Relaxed structures from a DFT study of these cases:
- a Si vacancy with added 2 H near the interface of SiO2 on 4H-SiC(11-20)
- a Si vacancy near the interface of SiO2 on 4H-SiC(11-20)

They can include metastable forms and reference structures, such as a clean host or a free molecule. Learned potentials proposed many of the starting structures, and made any amorphous part.

A periodic cell (C80H6O57Si105, net moment 2 μB), relaxed in HSE06:
248
Lattice="10.6618 0 0 0 10.0772 0 0.455 0.5969 26.1351" pbc="T T T"
C 8.102 2.109 0.538
Si 2.798 0.147 0.629
C 2.825 2.07 0.592
C 6.414 9.514 0.617
Si 8.116 0.205 0.726
Si 4.571 5.183 0.732
C 4.549 7.071 0.664
C 10.049 7.216 0.748
Si 6.341 7.615 0.671
Si 1.024 2.631 0.777
Si 6.329 2.721 0.779
C 0.933 4.526 0.789
C 6.335 4.591 0.832
Si 9.921 5.347 0.798
C 1.077 9.508 0.755
Si 1.173 7.665 0.898
Si 9.019 2.723 2.144
Si 5.447 0.142 2.164
Si 0.125 0.166 2.228
Si 3.696 2.661 2.189
C 3.683 4.545 2.247
C 7.27 7.102 2.227
Si 9.046 7.766 2.239
C 3.672 9.61 2.199
C 9.014 9.653 2.235
C 0.118 2.05 2.266
C 5.459 2.03 2.263
C 9.026 4.614 2.276
Si 1.911 5.156 2.295
Si 7.249 5.219 2.317
Si 3.718 7.707 2.253
C 1.984 7.026 2.378
Si 2.799 0.162 3.749
C 2.791 2.053 3.741
C 8.13 2.083 3.722
C 6.355 9.611 3.725
Si 8.125 0.19 3.76
Si 1.01 2.674 3.796
Si 6.348 2.676 3.784
C 1.015 4.556 3.822
C 6.347 4.566 3.817
Si 4.577 5.194 3.784
Si 9.91 5.208 3.808
C 4.612 7.093 3.776
C 9.916 7.109 3.784
Si 1.035 7.714 3.826
Si 6.379 7.727 3.766
C 1.026 9.604 3.765
Si 0.131 0.164 5.307
Si 5.462 0.162 5.282
C 0.124 2.054 5.325
C 5.46 2.054 5.314
Si 3.682 2.678 5.29
Si 9.014 2.688 5.29
C 3.686 4.568 5.316
C 9.016 4.575 5.327
Si 1.913 5.199 5.339
Si 7.241 5.203 5.335
C 1.923 7.094 5.348
C 7.254 7.099 5.308
Si 3.699 7.719 5.306
Si 9.023 7.729 5.313
C 3.687 9.608 5.29
C 9.012 9.62 5.297
Si 2.796 0.164 6.832
Si 8.126 0.168 6.834
C 2.791 2.057 6.829
C 8.123 2.062 6.832
Si 4.577 5.201 6.85
C 4.585 7.096 6.838
C 9.915 7.101 6.846
Si 6.359 7.723 6.839
C 1.019 9.613 6.846
C 6.35 9.611 6.826
Si 1.014 2.682 6.861
Si 6.346 2.682 6.851
C 1.02 4.571 6.868
C 6.35 4.571 6.862
Si 9.91 5.206 6.851
Si 1.028 7.724 6.865
C 5.453 2.058 8.386
C 10.785 2.063 8.403
Si 3.676 2.681 8.369
Si 9.01 2.686 8.378
C 3.681 4.57 8.38
C 9.02 4.575 8.376
Si 1.911 5.205 8.398
Si 7.244 5.205 8.389
C 1.919 7.101 8.394
C 7.252 7.099 8.373
Si 3.694 7.722 8.369
Si 9.025 7.723 8.377
C 3.682 9.61 8.37
C 9.014 9.611 8.369
Si 5.457 10.241 8.368
Si 10.789 10.247 8.384
C 8.109 2.047 9.905
C 2.783 2.057 9.898
Si 1.009 2.689 9.949
Si 6.338 2.683 9.927
C 1.027 4.577 9.943
C 6.34 4.572 9.914
Si 4.576 5.203 9.909
Si 9.923 5.215 9.91
C 4.591 7.094 9.889
C 9.925 7.103 9.909
Si 1.033 7.731 9.925
Si 6.365 7.723 9.904
C 1.013 9.621 9.924
C 6.343 9.61 9.906
Si 2.791 10.241 9.91
Si 8.118 10.238 9.9
C 8.904 4.491 11.269
Si 3.666 2.679 11.427
C 3.705 4.562 11.448
C 7.281 7.104 11.432
Si 3.71 7.711 11.418
Si 9.051 7.746 11.436
C 3.68 9.6 11.443
C 9.005 9.627 11.433
Si 5.443 10.247 11.443
C 5.442 2.062 11.47
C 10.771 2.081 11.51
Si 8.992 2.653 11.457
Si 1.936 5.222 11.462
Si 7.22 5.213 11.456
C 1.935 7.108 11.451
Si 10.785 10.257 11.467
C 2.743 2.029 12.909
H 10.039 6.121 12.88
C 4.652 7.033 12.889
Si 6.385 7.735 12.944
C 8.075 2.026 12.989
Si 6.327 2.681 13.025
C 6.37 4.566 13.012
Si 4.597 5.156 13
C 9.977 7.205 12.977
Si 1.099 7.762 13.004
C 1.014 9.631 12.999
C 6.302 9.623 12.974
Si 2.777 10.233 12.98
Si 8.081 10.212 12.971
Si 1.011 2.708 13.068
C 1.322 4.551 13.07
H 9.361 4.799 13.519
Si 3.576 2.6 14.429
Si 3.87 7.687 14.389
Si 8.955 2.68 14.456
C 8.977 4.539 14.508
Si 7.265 5.291 14.499
C 2.09 7.213 14.53
C 7.264 7.152 14.488
Si 9.025 7.693 14.51
C 3.721 9.527 14.479
C 8.988 9.548 14.45
Si 10.699 10.209 14.499
C 5.362 2.04 14.559
C 10.716 2.027 14.589
C 3.757 4.499 14.598
Si 2.036 5.336 14.618
Si 5.45 10.221 14.566
H 8.495 9.933 15.35
H 2.883 2.095 15.63
O 4.767 7.275 15.725
O 0.968 5.047 15.801
O 9.71 6.897 15.811
O 0.559 9.456 15.848
O 3.058 9.492 15.782
O 6.211 9.467 15.814
O 5.505 2.686 15.853
O 6.431 5.021 15.875
Si 10.024 5.29 15.861
O 8.465 2.276 15.986
O 0.34 2.424 15.971
Si 5.005 4.267 15.995
Si 6.303 7.823 15.961
Si 1.793 8.414 15.953
Si 9.697 2.796 16.934
O 9.601 4.417 17.175
O 1.673 7.626 17.346
O 4.357 4.577 17.426
O 6.941 7.504 17.421
O 9.723 2.09 18.349
Si 1.719 7.798 18.947
Si 7.155 8.123 18.915
Si 4.544 4.269 18.991
O 8.594 8.876 18.985
O 3.291 8.041 19.238
O 5.843 9.046 19.15
O 4.001 2.805 19.302
O 0.612 8.913 19.346
O 6.105 4.326 19.372
O 3.709 10.433 19.631
O 1.387 6.475 19.828
Si 9.327 2.126 19.909
O 3.725 5.317 19.876
Si 4.398 9.023 19.866
Si 9.824 9.214 20.003
O 7.777 2.474 20.128
O 7.19 7.077 20.136
Si 3.305 1.742 20.263
O 1.717 1.997 20.273
O 9.68 0.669 20.454
Si 6.878 3.699 20.648
O 10.173 3.207 20.751
Si 2.456 5.71 20.785
Si 0.995 2.988 21.323
O 7.734 4.873 21.332
O 1.743 4.412 21.406
O 9.729 8.423 21.398
O 4.59 8.655 21.425
Si 7.171 6.358 21.583
O 3.733 1.78 21.815
O 5.828 3.228 21.757
O 3.018 6.616 22.008
O 5.655 6.37 22.161
Si 4.404 7.37 22.387
Si 5.013 2.208 22.68
O 8.107 7.014 22.723
O 1.02 2.314 22.802
Si 8.99 8.359 22.824
O 5.91 0.928 23.014
O 7.996 9.582 23.15
Si 7.202 0.662 23.946
O 4.393 7.88 23.915
O 8.088 2.021 23.958
O 4.539 2.91 24.043
O 10.13 8.277 23.977
O 10.045 3.768 24.075
Si 0.862 3.134 24.182
O 2.226 4.019 24.366
O 7.597 4.552 24.461
Si 8.65 3.299 24.773
Si 3.643 3.661 25.136
Si 3.957 8.34 25.387
Si 10.301 8.971 25.417
O 6.485 10.467 25.402
Si 7.77 5.783 25.528
O 7.447 7.402 25.482
O 0.964 9.946 25.549
O 3.87 9.976 25.494
O 9.147 10.103 25.543
O 0.766 2.446 25.647
O 4.321 5.085 25.55
H 6.014 2.883 25.747
O 9.377 5.639 25.701
O 2.47 7.736 25.717
H 1.913 5.522 26.054

A periodic cell (C80H6O57Si105, charge -1, net moment 1 μB), relaxed in HSE06:
248
Lattice="10.6618 0 0 0 10.0772 0 0.455 0.5969 26.1351" pbc="T T T"
C 8.104 2.109 0.54
Si 2.8 0.145 0.634
C 2.827 2.069 0.593
C 6.416 9.514 0.621
Si 8.117 0.204 0.732
Si 4.572 5.182 0.739
C 4.55 7.07 0.667
C 10.05 7.216 0.75
Si 6.343 7.615 0.677
Si 1.025 2.63 0.781
Si 6.33 2.721 0.785
C 0.935 4.526 0.79
C 6.336 4.59 0.835
Si 9.922 5.346 0.803
C 1.078 9.508 0.758
Si 1.174 7.664 0.904
Si 5.448 0.141 2.172
Si 0.127 0.164 2.235
Si 3.697 2.66 2.196
Si 9.02 2.722 2.151
C 3.684 4.544 2.249
C 7.272 7.101 2.229
Si 9.047 7.765 2.246
C 3.674 9.609 2.201
C 9.015 9.652 2.238
C 0.119 2.049 2.267
C 5.461 2.029 2.265
C 9.028 4.614 2.277
Si 1.912 5.155 2.301
Si 7.251 5.218 2.325
Si 3.719 7.706 2.26
C 1.985 7.025 2.38
C 2.792 2.052 3.742
C 8.132 2.082 3.723
C 6.357 9.61 3.727
Si 2.8 0.161 3.756
Si 8.127 0.189 3.769
Si 1.011 2.674 3.804
Si 6.35 2.675 3.792
C 1.017 4.555 3.823
C 6.349 4.565 3.819
Si 4.579 5.192 3.792
Si 9.911 5.207 3.815
C 4.614 7.093 3.778
C 9.917 7.109 3.786
Si 1.037 7.713 3.834
Si 6.381 7.725 3.775
C 1.028 9.603 3.767
Si 0.132 0.163 5.315
Si 5.464 0.161 5.291
C 0.126 2.052 5.326
C 5.462 2.053 5.315
Si 3.684 2.677 5.298
Si 9.015 2.689 5.299
C 3.687 4.567 5.317
C 9.018 4.575 5.325
Si 1.914 5.196 5.348
Si 7.244 5.201 5.345
C 1.924 7.093 5.349
C 7.255 7.098 5.31
Si 3.7 7.717 5.315
Si 9.025 7.728 5.324
C 3.689 9.606 5.292
C 9.013 9.619 5.299
Si 2.796 0.163 6.839
Si 8.128 0.169 6.845
C 2.792 2.056 6.829
C 8.125 2.061 6.833
C 4.587 7.094 6.839
C 9.917 7.1 6.847
Si 6.362 7.72 6.85
C 1.02 9.61 6.847
C 6.351 9.609 6.828
Si 1.014 2.682 6.869
Si 6.349 2.682 6.859
C 1.021 4.569 6.867
C 6.353 4.57 6.864
Si 4.579 5.199 6.859
Si 9.908 5.202 6.865
Si 1.028 7.721 6.874
C 5.455 2.058 8.386
C 10.787 2.061 8.402
Si 3.68 2.682 8.375
Si 9.01 2.694 8.392
C 3.679 4.57 8.38
C 9.03 4.578 8.374
Si 1.905 5.2 8.41
Si 7.255 5.197 8.404
C 1.919 7.098 8.396
C 7.253 7.096 8.375
Si 3.693 7.719 8.376
Si 9.029 7.719 8.391
C 3.683 9.608 8.37
C 9.015 9.609 8.371
Si 5.459 10.242 8.377
Si 10.788 10.246 8.393
C 8.117 2.049 9.912
C 2.786 2.054 9.896
Si 6.352 2.691 9.931
C 1.028 4.575 9.943
C 6.342 4.575 9.92
Si 4.59 5.196 9.913
C 4.591 7.092 9.889
C 9.924 7.097 9.911
Si 1.025 7.722 9.932
Si 6.368 7.719 9.913
C 1.013 9.617 9.926
C 6.344 9.609 9.906
Si 2.788 10.24 9.913
Si 8.12 10.248 9.909
Si 1.009 2.692 9.955
Si 9.891 5.192 9.973
Si 3.676 2.679 11.424
C 3.714 4.559 11.443
C 8.977 4.561 11.385
C 7.275 7.1 11.431
Si 3.708 7.709 11.419
Si 9.047 7.714 11.446
C 3.682 9.599 11.443
C 9.003 9.62 11.436
Si 5.446 10.25 11.444
C 5.449 2.063 11.469
C 10.771 2.084 11.507
Si 9.002 2.749 11.455
Si 1.952 5.204 11.464
Si 7.294 5.191 11.455
C 1.937 7.099 11.45
Si 10.774 10.264 11.467
C 2.744 2.03 12.902
C 4.653 7.035 12.89
Si 6.39 7.735 12.939
C 8.084 2.045 12.985
Si 6.338 2.691 13.025
C 6.376 4.572 13.019
H 10.87 5.003 13.006
Si 4.608 5.155 12.991
C 9.959 7.311 13.008
Si 1.095 7.74 13.004
C 1.008 9.628 12.999
C 6.306 9.627 12.975
Si 2.774 10.235 12.975
Si 8.085 10.232 12.967
Si 1.024 2.726 13.05
C 1.222 4.599 13.059
H 9.259 4.919 13.531
Si 3.577 2.598 14.419
Si 8.964 2.722 14.439
Si 3.867 7.69 14.382
C 8.963 4.585 14.536
Si 7.253 5.299 14.516
C 2.092 7.212 14.528
C 7.253 7.163 14.5
Si 9.01 7.712 14.537
C 3.721 9.53 14.472
C 8.975 9.577 14.467
Si 10.692 10.223 14.493
C 5.363 2.044 14.553
C 10.723 2.046 14.577
C 3.747 4.497 14.59
Si 2.03 5.326 14.595
Si 5.45 10.227 14.558
H 8.484 9.982 15.359
H 2.89 2.092 15.624
O 4.751 7.286 15.732
O 5.51 2.698 15.845
O 0.964 5.072 15.794
O 9.701 6.928 15.847
O 0.559 9.467 15.845
O 3.056 9.499 15.776
O 6.197 9.478 15.822
O 6.397 5.051 15.891
Si 10.018 5.318 15.87
Si 1.79 8.422 15.936
O 8.481 2.309 15.979
O 0.357 2.437 15.965
Si 4.987 4.272 15.981
Si 6.288 7.834 15.956
Si 9.716 2.818 16.92
O 9.632 4.433 17.196
O 1.676 7.645 17.343
O 4.333 4.562 17.423
O 6.92 7.521 17.429
O 9.733 2.098 18.338
Si 1.721 7.803 18.938
Si 7.146 8.14 18.912
Si 4.539 4.26 18.979
O 8.59 8.885 18.991
O 3.297 8.025 19.247
O 5.839 9.071 19.168
O 4.037 2.782 19.306
O 6.097 4.344 19.372
O 0.616 8.919 19.353
O 3.666 10.418 19.648
O 1.382 6.482 19.823
Si 9.329 2.136 19.889
O 3.705 5.286 19.88
Si 4.39 9.024 19.871
Si 9.825 9.225 20
O 7.777 2.487 20.113
O 7.179 7.093 20.138
Si 3.305 1.746 20.267
O 1.724 2.032 20.271
O 9.681 0.681 20.447
Si 6.877 3.709 20.637
O 10.165 3.214 20.749
Si 2.446 5.715 20.782
Si 0.986 3.005 21.325
O 7.731 4.882 21.325
O 1.717 4.436 21.426
O 9.73 8.439 21.401
O 4.589 8.66 21.432
Si 7.168 6.367 21.578
O 3.736 1.784 21.819
O 5.836 3.229 21.753
O 3.018 6.621 22.002
O 5.654 6.373 22.164
Si 4.402 7.373 22.389
Si 5.018 2.215 22.68
O 8.108 7.021 22.717
O 1.017 2.319 22.801
Si 8.99 8.366 22.825
O 5.913 0.934 23.018
O 7.994 9.586 23.153
O 4.389 7.878 23.918
Si 7.203 0.667 23.953
O 8.091 2.024 23.961
O 4.544 2.919 24.041
O 10.128 8.281 23.979
O 10.046 3.77 24.078
Si 0.865 3.136 24.184
O 2.231 4.019 24.364
O 7.601 4.554 24.463
Si 8.653 3.3 24.781
Si 3.646 3.661 25.141
Si 3.957 8.339 25.394
Si 10.3 8.972 25.423
O 6.486 10.47 25.405
Si 7.771 5.783 25.535
O 7.447 7.402 25.484
O 3.87 9.976 25.496
O 9.146 10.103 25.545
O 0.77 2.446 25.647
O 4.322 5.086 25.552
O 0.963 9.947 25.551
H 6.018 2.887 25.75
O 9.379 5.641 25.702
O 2.469 7.737 25.718
H 1.915 5.521 26.056

A periodic cell (C80H6O57Si105, charge -2), relaxed in HSE06:
248
Lattice="10.6618 0 0 0 10.0772 0 0.455 0.5969 26.1351" pbc="T T T"
C 8.104 2.109 0.539
Si 2.8 0.144 0.635
C 2.829 2.069 0.589
C 6.415 9.514 0.623
Si 8.117 0.204 0.734
Si 4.572 5.182 0.74
C 4.549 7.07 0.666
C 10.049 7.216 0.749
Si 6.342 7.614 0.68
Si 1.025 2.63 0.779
Si 6.33 2.721 0.786
C 0.935 4.526 0.788
C 6.336 4.591 0.834
Si 9.921 5.346 0.803
C 1.077 9.508 0.757
Si 1.173 7.664 0.905
Si 5.448 0.141 2.175
Si 0.127 0.164 2.236
Si 3.697 2.66 2.197
Si 9.02 2.722 2.153
C 3.684 4.544 2.248
C 7.271 7.101 2.229
Si 9.047 7.765 2.248
C 3.673 9.609 2.2
C 9.015 9.652 2.237
C 0.119 2.049 2.264
C 5.46 2.029 2.263
C 9.027 4.614 2.273
Si 1.911 5.154 2.302
Si 7.25 5.218 2.326
Si 3.719 7.706 2.262
C 1.984 7.025 2.379
C 2.791 2.052 3.739
C 8.131 2.082 3.72
C 6.356 9.609 3.727
Si 2.8 0.161 3.759
Si 8.127 0.189 3.772
Si 1.01 2.674 3.805
Si 6.349 2.675 3.794
C 1.016 4.555 3.82
C 6.348 4.566 3.816
Si 4.578 5.192 3.795
Si 9.91 5.207 3.815
C 4.613 7.093 3.777
C 9.916 7.109 3.784
Si 1.036 7.713 3.836
Si 6.38 7.725 3.779
C 1.027 9.603 3.765
Si 0.131 0.163 5.319
Si 5.463 0.161 5.296
C 0.125 2.053 5.323
C 5.46 2.053 5.313
Si 3.683 2.677 5.302
Si 9.014 2.689 5.302
C 3.686 4.567 5.315
C 9.017 4.575 5.317
Si 7.242 5.2 5.348
C 1.923 7.093 5.348
C 7.254 7.098 5.309
Si 3.7 7.717 5.319
Si 9.024 7.728 5.327
C 3.688 9.607 5.29
C 9.012 9.619 5.297
Si 1.912 5.196 5.35
Si 2.795 0.163 6.844
C 2.791 2.056 6.827
C 8.124 2.061 6.829
C 4.585 7.094 6.838
C 9.915 7.1 6.845
C 1.019 9.611 6.845
C 6.35 9.609 6.827
Si 8.127 0.169 6.851
Si 1.012 2.683 6.874
Si 6.348 2.682 6.864
C 1.019 4.57 6.863
C 6.35 4.57 6.861
Si 4.577 5.198 6.864
Si 9.906 5.202 6.863
Si 1.026 7.721 6.879
Si 6.361 7.72 6.856
C 5.454 2.058 8.384
C 10.786 2.062 8.4
Si 3.679 2.683 8.38
Si 9.008 2.697 8.398
C 3.676 4.57 8.378
C 9.027 4.58 8.359
Si 1.902 5.2 8.415
Si 7.252 5.196 8.411
C 1.917 7.098 8.394
C 7.251 7.096 8.374
Si 3.691 7.718 8.383
Si 9.027 7.718 8.398
C 3.682 9.608 8.368
C 9.014 9.608 8.37
Si 5.459 10.242 8.384
Si 10.786 10.247 8.399
C 8.115 2.045 9.907
C 2.786 2.054 9.895
Si 6.355 2.693 9.938
C 1.023 4.576 9.938
C 6.336 4.578 9.919
Si 4.585 5.195 9.922
C 4.588 7.091 9.89
C 9.919 7.101 9.914
Si 1.02 7.721 9.938
Si 6.367 7.716 9.923
C 1.011 9.617 9.924
C 6.343 9.606 9.906
Si 2.787 10.24 9.919
Si 8.118 10.252 9.915
Si 1.006 2.694 9.962
Si 9.883 5.188 9.973
Si 3.679 2.681 11.43
C 8.971 4.544 11.354
C 3.701 4.562 11.446
C 7.279 7.101 11.433
Si 3.702 7.705 11.425
C 3.681 9.596 11.441
C 9.001 9.633 11.436
C 5.45 2.064 11.467
C 10.776 2.084 11.505
Si 9.001 2.754 11.467
Si 1.929 5.203 11.477
Si 7.305 5.183 11.469
C 1.928 7.101 11.453
Si 9.044 7.744 11.458
Si 5.446 10.252 11.45
Si 10.774 10.27 11.472
C 2.755 2.021 12.899
C 4.653 7.036 12.888
Si 6.395 7.733 12.948
C 8.092 2.053 12.992
Si 6.351 2.699 13.029
C 6.376 4.572 13.016
Si 4.613 5.154 12.996
H 9.82 6.141 12.971
C 9.945 7.228 13.007
Si 1.068 7.75 13.006
C 1.005 9.629 12.998
C 6.307 9.629 12.976
Si 2.77 10.233 12.976
Si 8.087 10.248 12.979
Si 1.034 2.716 13.057
C 1.211 4.578 13.063
H 10.813 4.856 13.098
Si 3.582 2.601 14.418
Si 8.976 2.794 14.445
Si 3.86 7.689 14.379
Si 7.334 5.282 14.505
C 2.084 7.214 14.52
C 7.261 7.168 14.495
Si 9.017 7.721 14.538
C 3.721 9.531 14.469
C 8.977 9.582 14.469
Si 10.686 10.239 14.495
C 5.369 2.05 14.554
C 10.735 2.052 14.573
C 3.736 4.5 14.584
C 8.963 4.582 14.576
Si 2.009 5.321 14.598
Si 5.452 10.23 14.563
H 8.494 10.009 15.354
H 2.897 2.089 15.621
O 4.738 7.293 15.733
O 5.523 2.72 15.839
O 0.954 5.089 15.8
O 0.558 9.475 15.846
O 3.051 9.499 15.772
O 6.19 9.47 15.825
O 6.372 5.11 15.86
Si 9.981 5.299 15.857
O 9.701 6.938 15.853
Si 6.287 7.818 15.94
Si 1.781 8.423 15.922
O 8.527 2.253 15.988
O 0.393 2.441 15.957
Si 4.997 4.296 15.957
Si 9.745 2.822 16.909
O 9.701 4.423 17.25
O 1.683 7.66 17.343
O 4.337 4.565 17.412
O 6.903 7.522 17.433
O 9.775 2.076 18.331
Si 1.717 7.808 18.931
Si 7.139 8.146 18.901
Si 4.541 4.26 18.96
O 8.585 8.889 18.993
O 5.837 9.083 19.177
O 4.074 2.768 19.298
O 3.296 8.018 19.262
O 6.092 4.371 19.38
O 0.616 8.926 19.361
O 3.648 10.413 19.662
O 1.375 6.491 19.826
Si 9.339 2.138 19.862
O 3.684 5.26 19.876
Si 4.387 9.024 19.872
Si 9.821 9.233 19.995
O 7.787 2.504 20.08
O 7.172 7.107 20.141
Si 3.315 1.756 20.258
O 1.738 2.062 20.264
O 9.669 0.686 20.454
Si 6.889 3.717 20.62
O 10.161 3.21 20.751
Si 2.437 5.717 20.775
Si 0.982 3.016 21.32
O 7.739 4.89 21.32
O 1.696 4.455 21.442
O 9.728 8.445 21.4
O 4.591 8.662 21.437
Si 7.169 6.371 21.571
O 3.745 1.8 21.813
O 5.866 3.223 21.751
O 3.022 6.617 21.997
O 5.657 6.371 22.167
Si 4.403 7.371 22.385
Si 5.029 2.224 22.673
O 8.107 7.023 22.717
O 1.02 2.322 22.796
Si 8.988 8.368 22.82
O 5.909 0.935 23.024
O 7.991 9.586 23.157
O 4.387 7.874 23.918
Si 7.201 0.667 23.953
O 8.091 2.024 23.962
O 4.551 2.932 24.033
O 10.125 8.283 23.977
O 10.047 3.769 24.078
Si 0.867 3.137 24.179
O 2.233 4.019 24.363
O 7.602 4.554 24.463
Si 8.653 3.3 24.781
Si 3.649 3.662 25.138
Si 3.957 8.337 25.393
Si 10.299 8.972 25.423
O 6.486 10.471 25.407
Si 7.771 5.784 25.534
O 7.446 7.402 25.484
O 0.962 9.947 25.549
O 3.869 9.974 25.494
O 9.145 10.104 25.546
O 0.773 2.446 25.642
O 4.322 5.088 25.552
H 6.019 2.889 25.749
O 9.38 5.644 25.699
O 2.468 7.738 25.717
H 1.915 5.522 26.054

A periodic cell (C80H5O57Si106, charge -1), relaxed in r2SCAN:
248
Lattice="10.6618 0 0 0 10.0772 0 0.455 0.5969 26.1351" pbc="T T T"
C 8.104 2.118 0.516
Si 2.806 0.159 0.617
C 2.824 2.082 0.58
C 6.419 9.523 0.611
Si 8.12 0.215 0.71
Si 4.571 5.193 0.718
C 4.552 7.082 0.654
C 10.05 7.226 0.733
Si 6.345 7.627 0.661
C 1.086 9.518 0.749
Si 1.02 2.638 0.768
Si 6.33 2.728 0.767
C 0.933 4.534 0.772
C 6.337 4.6 0.81
Si 9.921 5.356 0.782
Si 1.175 7.673 0.883
Si 9.021 2.733 2.137
Si 0.128 0.174 2.222
Si 5.449 0.153 2.161
Si 3.698 2.673 2.186
C 3.685 4.557 2.235
C 7.27 7.112 2.216
Si 9.047 7.774 2.232
C 3.675 9.621 2.186
C 9.015 9.662 2.221
C 5.462 2.042 2.252
C 0.12 2.059 2.256
C 9.028 4.625 2.262
Si 1.912 5.166 2.287
Si 7.249 5.228 2.308
Si 3.72 7.716 2.251
C 1.983 7.036 2.362
Si 2.803 0.17 3.745
C 2.795 2.064 3.734
C 8.134 2.092 3.714
C 6.358 9.62 3.718
Si 8.129 0.198 3.758
Si 1.013 2.683 3.794
Si 6.351 2.686 3.784
C 1.018 4.565 3.812
C 6.35 4.576 3.808
Si 4.578 5.206 3.785
Si 9.911 5.217 3.806
C 4.611 7.104 3.771
C 9.915 7.119 3.777
Si 1.038 7.722 3.821
Si 6.378 7.736 3.767
C 1.029 9.612 3.756
Si 0.137 0.168 5.31
Si 5.465 0.17 5.287
C 0.129 2.058 5.318
C 5.465 2.065 5.313
Si 3.686 2.691 5.296
Si 9.019 2.696 5.293
C 3.69 4.58 5.315
C 9.019 4.584 5.326
Si 1.915 5.207 5.34
Si 7.242 5.214 5.339
C 1.923 7.102 5.336
C 7.251 7.109 5.306
Si 3.703 7.726 5.324
Si 9.021 7.737 5.318
C 3.69 9.617 5.279
C 9.017 9.628 5.292
Si 2.807 0.177 6.831
Si 8.13 0.174 6.84
C 2.795 2.07 6.827
C 8.13 2.071 6.834
C 9.912 7.109 6.845
C 1.024 9.618 6.848
C 6.36 9.62 6.824
Si 1.019 2.688 6.86
Si 6.352 2.694 6.859
C 1.022 4.567 6.862
C 6.355 4.582 6.865
Si 4.578 5.221 6.865
Si 9.914 5.213 6.863
C 4.578 7.111 6.857
Si 1.028 7.723 6.865
Si 6.35 7.73 6.852
C 3.712 9.65 8.334
C 5.47 2.071 8.394
C 10.791 2.072 8.399
Si 3.68 2.677 8.388
Si 9.021 2.696 8.387
C 3.693 4.569 8.392
C 9.027 4.583 8.393
Si 1.915 5.2 8.401
Si 7.252 5.214 8.401
C 1.898 7.071 8.362
C 7.261 7.108 8.378
Si 9.038 7.731 8.396
Si 3.66 7.756 8.441
C 9.012 9.622 8.375
Si 5.469 10.255 8.372
Si 10.786 10.258 8.395
C 2.792 2.035 9.907
C 8.13 2.066 9.926
Si 6.354 2.689 9.942
C 1.034 4.571 9.947
C 6.372 4.57 9.937
Si 4.594 5.199 9.931
Si 9.928 5.224 9.927
C 4.634 7.07 9.903
C 9.944 7.114 9.923
Si 6.375 7.725 9.917
Si 1.105 7.759 9.935
H 2.807 8.383 9.917
C 6.348 9.621 9.921
C 0.969 9.655 9.937
Si 2.796 10.159 9.924
Si 8.127 10.246 9.922
Si 1.029 2.681 9.954
Si 3.667 2.671 11.431
C 7.29 7.109 11.448
Si 3.668 7.747 11.37
C 5.455 2.074 11.486
C 10.776 2.087 11.523
Si 9.01 2.697 11.467
C 3.699 4.556 11.466
C 9.039 4.584 11.461
Si 1.929 5.205 11.49
Si 7.263 5.213 11.468
C 1.91 7.074 11.502
Si 9.063 7.737 11.457
C 3.704 9.64 11.511
C 9.004 9.624 11.466
Si 5.45 10.261 11.472
Si 10.776 10.267 11.48
C 2.735 2.042 12.928
C 4.641 7.047 12.889
C 8.087 2.051 13.002
Si 6.333 2.695 13.041
C 6.38 4.577 13.027
Si 4.597 5.176 13
Si 9.953 5.234 12.977
C 9.95 7.116 13.017
Si 1.071 7.74 13.022
Si 6.375 7.74 12.951
C 1 9.622 13.019
C 6.315 9.633 13.003
Si 2.77 10.242 13.011
Si 8.088 10.227 12.997
Si 1.019 2.726 13.074
C 1.079 4.615 13.067
Si 3.568 2.602 14.444
Si 8.974 2.733 14.448
Si 3.859 7.682 14.388
C 9.036 4.613 14.489
Si 7.285 5.306 14.502
C 2.075 7.21 14.548
C 7.259 7.165 14.507
Si 9.017 7.705 14.533
C 3.72 9.526 14.505
C 8.992 9.56 14.482
Si 10.701 10.215 14.521
C 5.357 2.044 14.573
C 10.717 2.034 14.598
C 3.726 4.505 14.597
Si 1.991 5.329 14.607
Si 5.45 10.223 14.588
H 8.498 9.939 15.384
H 2.876 2.09 15.643
O 4.755 7.263 15.74
O 0.96 5.06 15.842
O 3.072 9.473 15.842
O 5.473 2.701 15.89
O 6.436 5.013 15.873
Si 10.014 5.317 15.922
O 9.694 6.927 15.868
O 0.57 9.47 15.879
O 6.199 9.468 15.852
O 8.445 2.344 15.975
O 0.336 2.43 16.011
Si 4.987 4.293 15.988
Si 6.289 7.819 15.97
Si 1.792 8.407 15.967
Si 9.679 2.81 16.947
O 9.6 4.428 17.233
O 4.355 4.618 17.434
O 6.93 7.483 17.437
O 1.654 7.603 17.359
O 9.669 2.066 18.351
Si 7.161 8.123 18.914
Si 4.556 4.269 18.985
Si 1.732 7.786 18.951
O 8.608 8.871 18.977
O 3.315 8.015 19.227
O 5.858 9.065 19.153
O 4.027 2.79 19.282
O 6.121 4.325 19.364
O 0.637 8.916 19.366
O 3.685 10.414 19.63
O 1.396 6.468 19.843
Si 9.31 2.109 19.918
O 3.738 5.291 19.91
Si 4.406 9.016 19.857
Si 9.836 9.205 20.003
Si 3.303 1.741 20.242
O 1.715 2.012 20.243
O 7.758 2.444 20.168
O 7.191 7.086 20.151
O 9.689 0.658 20.473
O 10.163 3.203 20.743
Si 6.874 3.695 20.652
Si 2.461 5.699 20.802
Si 0.988 2.98 21.314
O 7.745 4.864 21.331
O 1.732 4.407 21.423
O 9.724 8.393 21.388
O 4.605 8.642 21.416
Si 7.176 6.348 21.59
O 3.719 1.781 21.801
O 5.801 3.252 21.754
O 3.021 6.612 22.025
O 5.657 6.347 22.166
Si 4.415 7.363 22.388
Si 5 2.208 22.669
O 8.109 6.999 22.738
O 1.015 2.291 22.789
Si 8.989 8.351 22.819
O 5.906 0.925 22.979
O 7.993 9.58 23.124
Si 7.197 0.664 23.921
O 8.08 2.03 23.921
O 4.418 7.891 23.91
O 4.535 2.899 24.038
O 10.044 3.771 24.043
O 10.135 8.279 23.964
Si 0.861 3.13 24.164
O 2.228 4.018 24.334
O 7.596 4.564 24.43
Si 8.646 3.305 24.747
Si 3.64 3.667 25.126
Si 3.966 8.352 25.381
Si 10.303 8.98 25.406
O 6.477 10.472 25.375
O 4.32 5.097 25.526
Si 7.769 5.796 25.505
O 7.451 7.42 25.46
O 0.969 9.957 25.52
O 3.873 9.992 25.473
O 9.149 10.117 25.518
O 0.761 2.451 25.634
H 6.018 2.888 25.735
O 9.38 5.652 25.675
O 2.475 7.746 25.695
H 1.915 5.529 26.037
